Relaxed structures: I41md TaAs(103) on R-3c InF3(10-14)

3 cells of TaAs(103) on 2 of InF3(10-14), with [33-1] along [3-2-1-1]; the film is strained by −1.4% and −1.5% in the plane and +1.1% along its normal. The learned potential PET-MAD placed the film on the substrate, for up to three pairs of terminations. DFT then relaxed up to 6 Å on each side of the interface, with the rest of the substrate held and the rest of the film rigid, and the same atoms of each slab alone.

The strained slab of I41md TaAs(103) alone (30 As and 30 Ta atoms), relaxed in r2SCAN+rVV10:
60
Lattice="5.0827 7.6715 0 -5.0827 7.6715 0 0 0 25.6" pbc="T T F"
As 1.105 3.415 6.915
As -0.59 11.086 6.915
As 2.799 11.086 6.915
As -2.284 6.826 7.539
As 1.105 6.826 7.539
As 4.493 6.826 7.539
Ta -0.59 1.735 7.834
Ta -2.284 9.406 7.834
Ta 1.105 9.406 7.834
Ta -0.59 4.952 8.293
Ta 2.799 4.953 8.293
Ta 1.105 12.624 8.293
As -3.978 8.895 9.653
As -0.59 8.895 9.653
As 2.799 8.895 9.653
As -2.284 4.505 10.223
As 1.105 4.505 10.223
Ta -2.283 7.056 10.201
Ta 1.105 7.056 10.201
Ta 4.494 7.056 10.201
As -0.59 12.176 10.223
Ta -0.59 2.666 10.925
Ta -2.284 10.338 10.925
Ta 1.104 10.338 10.925
As -3.977 6.663 12.17
As -0.589 6.663 12.17
As 2.8 6.663 12.17
Ta -2.283 4.833 12.835
Ta 1.106 4.833 12.835
Ta -0.588 12.505 12.835
As 1.103 2.245 12.851
As -0.591 9.916 12.851
As 2.797 9.916 12.851
Ta -2.284 8.086 13.519
Ta 1.104 8.086 13.519
Ta 4.493 8.086 13.519
As -0.589 4.445 14.802
As 2.8 4.445 14.802
As 1.105 12.116 14.802
As -3.979 7.59 15.396
As -0.59 7.59 15.396
As 2.798 7.59 15.396
Ta 1.105 2.556 15.451
Ta -0.59 10.227 15.451
Ta 2.799 10.227 15.451
Ta -2.284 5.738 16.391
Ta 1.105 5.738 16.391
Ta -0.589 13.409 16.391
As -0.588 1.984 17.391
As -2.282 9.655 17.391
As 1.107 9.655 17.391
Ta -3.977 7.855 17.85
Ta -0.589 7.855 17.85
Ta 2.8 7.855 17.85
Ta -2.283 3.654 18.196
Ta 1.106 3.654 18.196
Ta -0.588 11.325 18.196
As -0.587 5.506 18.627
As 2.801 5.506 18.627
As 1.107 13.178 18.627
